Relaxed structures from a DFT study of these cases:
- H2O adsorbed on a full inhibitor layer of acetic acid (bound by AcOH → C2H3O2* + ½ H2; 5.6 per nm²) on bare TiN(100)
- the reaction C2H3O2* + H2O → AcOH + OH* at a full inhibitor layer of acetic acid (bound by AcOH → C2H3O2* + ½ H2; 5.6 per nm²) on bare TiN(100)

They can include metastable forms and reference structures, such as a clean host or a free molecule. Learned potentials proposed many of the starting structures, and made any amorphous part.

A slab (C18H28N80O19Ti80), relaxed in r2SCAN+rVV10 with the first 80 atoms held:
225
Lattice="13.3585 0 0 0 13.3585 0 0 0 27.5" pbc="T T F"
N 0 0 6
N 6.679 0 6
Ti 4.676 0.668 6
Ti 11.355 0.668 6
N 2.672 1.336 6
N 9.351 1.336 6
Ti 0.668 2.004 6
Ti 7.347 2.004 6
N 5.343 2.672 6
N 12.023 2.672 6
Ti 3.34 3.34 6
Ti 10.019 3.34 6
N 1.336 4.008 6
N 8.015 4.008 6
Ti 6.011 4.676 6
Ti 12.691 4.676 6
N 4.008 5.343 6
N 10.687 5.343 6
Ti 2.004 6.011 6
Ti 8.683 6.011 6
N 0 6.679 6
N 6.679 6.679 6
Ti 4.676 7.347 6
Ti 11.355 7.347 6
N 2.672 8.015 6
N 9.351 8.015 6
Ti 0.668 8.683 6
Ti 7.347 8.683 6
N 5.343 9.351 6
N 12.023 9.351 6
Ti 3.34 10.019 6
Ti 10.019 10.019 6
N 1.336 10.687 6
N 8.015 10.687 6
Ti 6.011 11.355 6
Ti 12.691 11.355 6
N 4.008 12.023 6
N 10.687 12.023 6
Ti 2.004 12.691 6
Ti 8.683 12.691 6
Ti 0 0 8.112
Ti 6.679 0 8.112
N 4.676 0.668 8.112
N 11.355 0.668 8.112
Ti 2.672 1.336 8.112
Ti 9.351 1.336 8.112
N 0.668 2.004 8.112
N 7.347 2.004 8.112
Ti 5.343 2.672 8.112
Ti 12.023 2.672 8.112
N 3.34 3.34 8.112
N 10.019 3.34 8.112
Ti 1.336 4.008 8.112
Ti 8.015 4.008 8.112
N 6.011 4.676 8.112
N 12.691 4.676 8.112
Ti 4.008 5.343 8.112
Ti 10.687 5.343 8.112
N 2.004 6.011 8.112
N 8.683 6.011 8.112
Ti 0 6.679 8.112
Ti 6.679 6.679 8.112
N 4.676 7.347 8.112
N 11.355 7.347 8.112
Ti 2.672 8.015 8.112
Ti 9.351 8.015 8.112
N 0.668 8.683 8.112
N 7.347 8.683 8.112
Ti 5.343 9.351 8.112
Ti 12.023 9.351 8.112
N 3.34 10.019 8.112
N 10.019 10.019 8.112
Ti 1.336 10.687 8.112
Ti 8.015 10.687 8.112
N 6.011 11.355 8.112
N 12.691 11.355 8.112
Ti 4.008 12.023 8.112
Ti 10.687 12.023 8.112
N 2.004 12.691 8.112
N 8.683 12.691 8.112
Ti 4.662 0.68 10.227
Ti 11.356 0.668 10.228
Ti 0.672 1.988 10.224
Ti 7.353 1.993 10.226
Ti 3.347 3.324 10.225
Ti 10.023 3.337 10.227
N 1.334 4.011 10.242
Ti 6.005 4.676 10.212
Ti 12.672 4.68 10.241
Ti 2.01 6.031 10.224
Ti 8.686 6.003 10.223
Ti 11.362 7.345 10.225
Ti 4.666 7.355 10.221
Ti 0.665 8.686 10.225
Ti 7.344 8.676 10.223
Ti 3.336 10.02 10.237
Ti 10.012 10.009 10.22
Ti 6.014 11.357 10.217
Ti 12.695 11.359 10.222
Ti 2.018 12.716 10.226
Ti 8.688 12.684 10.231
N 6.679 -0.001 10.258
N 2.67 1.345 10.251
N 9.355 1.331 10.259
N 5.35 2.672 10.254
N 12.026 2.671 10.265
N 8.014 4.002 10.252
N 4.004 5.342 10.256
N 10.685 5.344 10.259
N 0.002 6.679 10.261
N 6.675 6.677 10.251
N 2.668 8.024 10.256
N 9.35 8.006 10.254
N 5.342 9.353 10.255
N 12.021 9.353 10.254
N 1.341 10.697 10.261
N 8.014 10.682 10.253
N 4.011 12.024 10.253
N 10.686 12.017 10.256
N 0.002 13.357 10.254
Ti 1.329 4.008 12.226
N 6.006 4.673 12.241
N 6.014 11.353 12.248
N 12.69 11.351 12.248
N 11.37 0.636 12.294
N 4.673 0.702 12.27
N 0.666 2.012 12.333
N 7.367 1.972 12.288
N 3.336 3.349 12.345
N 10.009 3.359 12.295
N 2.014 5.989 12.298
N 8.65 5.992 12.293
N 4.657 7.374 12.287
N 11.377 7.359 12.293
N 7.354 8.645 12.287
N 0.655 8.719 12.298
N 9.989 9.993 12.281
Ti 4.02 12.036 12.347
N 2.035 12.713 12.276
Ti 0.004 0 12.359
Ti 9.363 1.32 12.376
Ti 5.35 2.676 12.363
Ti 12.012 2.676 12.387
Ti 8.013 4.002 12.356
N 12.697 4.676 12.377
Ti 10.69 5.348 12.377
Ti 4.006 5.354 12.363
Ti 0.01 6.686 12.379
Ti 6.666 6.668 12.356
Ti 2.662 8.03 12.372
Ti 9.341 7.989 12.362
Ti 5.338 9.355 12.365
Ti 12.021 9.36 12.362
N 3.342 10.034 12.367
Ti 1.34 10.697 12.372
Ti 8.008 10.667 12.362
Ti 10.681 12.006 12.365
N 8.682 12.678 12.361
Ti 6.701 13.349 12.36
Ti 2.674 1.364 12.593
O 2.707 1.285 14.416
O 9.701 1.455 14.396
O 11.702 2.476 14.386
O 5.718 2.8 14.383
O 7.723 3.816 14.369
O 4.309 5.55 14.375
O 10.496 5.666 14.386
O 6.328 6.537 14.384
O 0.334 6.871 14.4
O 9.47 7.668 14.396
O 2.335 7.898 14.391
O 5.689 9.483 14.384
O 11.803 9.643 14.381
O 7.722 10.443 14.382
O 1.2 11.046 14.389
O 10.778 11.642 14.385
O 4.32 12.273 14.395
O 0.131 13.022 14.372
O 6.363 13.212 14.384
H 3.015 0.437 14.763
C 6.763 3.23 14.948
C 11.174 10.585 14.949
C 10.729 1.914 14.968
C 5.285 6.107 14.954
C 9.974 6.658 14.969
C 1.323 7.416 14.973
C 6.739 9.893 14.956
C 0.682 12.049 14.959
C 5.323 12.804 14.965
C 6.899 2.997 16.425
C 5.174 6.3 16.439
C 6.839 9.682 16.44
H 9.961 9.753 16.433
C 10.841 10.401 16.4
C 10.824 1.792 16.461
H 7.401 2.032 16.545
C 9.99 6.64 16.47
C 1.307 7.461 16.475
C 0.736 12.111 16.459
C 5.234 12.999 16.452
H 4.769 0.617 16.621
H 4.67 7.258 16.598
H 7.278 8.692 16.59
H 11.8 1.382 16.719
H 1.405 12.927 16.741
H 9.871 5.621 16.833
H 1.704 6.512 16.846
H 10.968 7.002 16.796
H 0.286 7.565 16.837
H 1.938 8.27 16.836
H 10.025 1.167 16.851
H 10.764 2.791 16.899
H 5.923 2.943 16.903
H 7.522 3.765 16.881
H 4.564 5.515 16.882
H 6.158 6.345 16.901
H 9.222 7.293 16.879
H 5.852 9.69 16.899
H 11.653 9.896 16.922
H 7.492 10.425 16.893
H 1.095 11.174 16.878
H 10.596 11.351 16.869
H 4.606 12.234 16.905
H 13.108 12.357 16.852
H 6.226 13.012 16.9

A slab (C18H28N80O19Ti80), relaxed in r2SCAN+rVV10 with the first 80 atoms held:
225
Lattice="13.3585 0 0 0 13.3585 0 0 0 27.5" pbc="T T F"
N 0 0 6
N 6.679 0 6
Ti 4.676 0.668 6
Ti 11.355 0.668 6
N 2.672 1.336 6
N 9.351 1.336 6
Ti 0.668 2.004 6
Ti 7.347 2.004 6
N 5.343 2.672 6
N 12.023 2.672 6
Ti 3.34 3.34 6
Ti 10.019 3.34 6
N 1.336 4.008 6
N 8.015 4.008 6
Ti 6.011 4.676 6
Ti 12.691 4.676 6
N 4.008 5.343 6
N 10.687 5.343 6
Ti 2.004 6.011 6
Ti 8.683 6.011 6
N 0 6.679 6
N 6.679 6.679 6
Ti 4.676 7.347 6
Ti 11.355 7.347 6
N 2.672 8.015 6
N 9.351 8.015 6
Ti 0.668 8.683 6
Ti 7.347 8.683 6
N 5.343 9.351 6
N 12.023 9.351 6
Ti 3.34 10.019 6
Ti 10.019 10.019 6
N 1.336 10.687 6
N 8.015 10.687 6
Ti 6.011 11.355 6
Ti 12.691 11.355 6
N 4.008 12.023 6
N 10.687 12.023 6
Ti 2.004 12.691 6
Ti 8.683 12.691 6
Ti 0 0 8.112
Ti 6.679 0 8.112
N 4.676 0.668 8.112
N 11.355 0.668 8.112
Ti 2.672 1.336 8.112
Ti 9.351 1.336 8.112
N 0.668 2.004 8.112
N 7.347 2.004 8.112
Ti 5.343 2.672 8.112
Ti 12.023 2.672 8.112
N 3.34 3.34 8.112
N 10.019 3.34 8.112
Ti 1.336 4.008 8.112
Ti 8.015 4.008 8.112
N 6.011 4.676 8.112
N 12.691 4.676 8.112
Ti 4.008 5.343 8.112
Ti 10.687 5.343 8.112
N 2.004 6.011 8.112
N 8.683 6.011 8.112
Ti 0 6.679 8.112
Ti 6.679 6.679 8.112
N 4.676 7.347 8.112
N 11.355 7.347 8.112
Ti 2.672 8.015 8.112
Ti 9.351 8.015 8.112
N 0.668 8.683 8.112
N 7.347 8.683 8.112
Ti 5.343 9.351 8.112
Ti 12.023 9.351 8.112
N 3.34 10.019 8.112
N 10.019 10.019 8.112
Ti 1.336 10.687 8.112
Ti 8.015 10.687 8.112
N 6.011 11.355 8.112
N 12.691 11.355 8.112
Ti 4.008 12.023 8.112
Ti 10.687 12.023 8.112
N 2.004 12.691 8.112
N 8.683 12.691 8.112
Ti 4.66 0.676 10.224
Ti 11.355 0.669 10.231
Ti 0.672 1.988 10.225
Ti 7.353 1.992 10.225
N 5.349 2.671 10.243
Ti 3.346 3.322 10.226
Ti 10.022 3.336 10.23
N 1.333 4.01 10.241
Ti 6.007 4.679 10.209
Ti 12.672 4.679 10.243
Ti 2.01 6.03 10.223
Ti 8.687 6.002 10.225
N 6.676 6.678 10.25
Ti 11.363 7.344 10.226
Ti 4.665 7.356 10.22
Ti 0.664 8.687 10.225
Ti 7.345 8.676 10.223
Ti 3.336 10.021 10.234
Ti 10.013 10.011 10.221
Ti 6.016 11.357 10.217
Ti 12.694 11.36 10.223
Ti 2.017 12.716 10.223
Ti 8.687 12.684 10.231
N 2.67 1.344 10.252
N 9.354 1.331 10.259
N 12.025 2.671 10.267
N 8.014 4.001 10.254
N 4.004 5.342 10.252
N 10.685 5.343 10.26
N 0.003 6.678 10.26
N 2.667 8.024 10.255
N 9.351 8.006 10.254
N 5.341 9.353 10.255
N 12.02 9.353 10.254
N 1.34 10.697 10.261
N 8.014 10.682 10.253
N 4.01 12.022 10.252
N 10.686 12.019 10.256
N 0.002 13.357 10.256
N 6.679 13.357 10.26
Ti 1.332 4.005 12.225
N 6.006 4.673 12.238
N 6.016 11.352 12.242
N 12.692 11.353 12.249
N 11.371 0.636 12.298
N 4.67 0.699 12.269
N 0.669 2.008 12.336
N 7.361 1.971 12.291
Ti 5.35 2.679 12.33
N 3.341 3.354 12.328
N 10.006 3.359 12.298
N 2.014 5.989 12.299
N 8.649 5.991 12.298
N 4.656 7.373 12.288
N 11.377 7.359 12.294
N 7.355 8.644 12.285
N 0.655 8.72 12.298
N 9.991 9.994 12.284
N 2.039 12.723 12.278
Ti 0.006 0.004 12.366
Ti 9.36 1.32 12.375
Ti 12.012 2.678 12.39
Ti 8.005 3.998 12.359
N 12.697 4.675 12.379
Ti 10.686 5.348 12.379
Ti 4.006 5.358 12.357
Ti 0.01 6.684 12.377
Ti 6.668 6.666 12.355
Ti 2.662 8.029 12.371
Ti 9.342 7.991 12.363
Ti 5.338 9.352 12.364
Ti 12.021 9.36 12.362
N 3.342 10.03 12.359
Ti 1.338 10.695 12.372
Ti 8.01 10.669 12.362
Ti 4.016 12.036 12.356
Ti 10.683 12.005 12.366
N 8.681 12.678 12.364
Ti 6.694 13.349 12.371
Ti 2.68 1.354 12.603
O 2.807 1.462 14.432
O 9.686 1.47 14.395
O 11.691 2.487 14.39
O 5.649 2.793 14.382
O 7.666 3.787 14.379
O 4.309 5.539 14.375
O 10.497 5.67 14.391
O 6.324 6.536 14.385
O 0.329 6.879 14.4
O 9.48 7.677 14.396
O 2.332 7.901 14.391
O 5.699 9.468 14.383
O 11.83 9.654 14.38
O 7.724 10.445 14.378
O 1.241 11.065 14.382
O 10.812 11.658 14.383
O 4.332 12.19 14.365
O 0.203 13.056 14.372
O 6.327 13.224 14.386
H 3.548 1.984 14.769
C 0.821 12.115 14.949
C 10.702 1.953 14.972
C 6.704 3.206 14.953
C 5.281 6.105 14.954
C 9.992 6.673 14.971
C 1.312 7.435 14.972
C 6.752 9.875 14.952
C 11.251 10.622 14.956
C 5.3 12.748 14.952
C 6.84 2.949 16.425
C 5.164 6.309 16.437
C 6.876 9.631 16.428
C 11.045 10.507 16.438
C 1.097 12.286 16.412
C 5.206 12.881 16.446
C 10.752 1.907 16.471
H 7.311 1.967 16.527
C 10.043 6.678 16.472
C 1.275 7.521 16.471
H 7.315 8.636 16.545
H 1.854 13.07 16.496
H 4.674 7.275 16.586
H 10.173 9.865 16.588
H 4.687 0.461 16.659
H 11.726 1.53 16.784
H 11.037 7.026 16.767
H 0.249 7.627 16.817
H 1.893 8.348 16.817
H 9.95 1.29 16.868
H 5.867 2.917 16.911
H 10.66 2.927 16.85
H 7.488 3.69 16.888
H 4.542 5.536 16.884
H 9.914 5.668 16.856
H 6.146 6.343 16.905
H 1.676 6.589 16.878
H 9.299 7.353 16.888
H 5.898 9.63 16.905
H 11.903 10.026 16.907
H 7.54 10.361 16.886
H 1.469 11.364 16.853
H 10.847 11.48 16.88
H 4.615 12.068 16.862
H 0.201 12.636 16.926
H 6.196 12.923 16.895
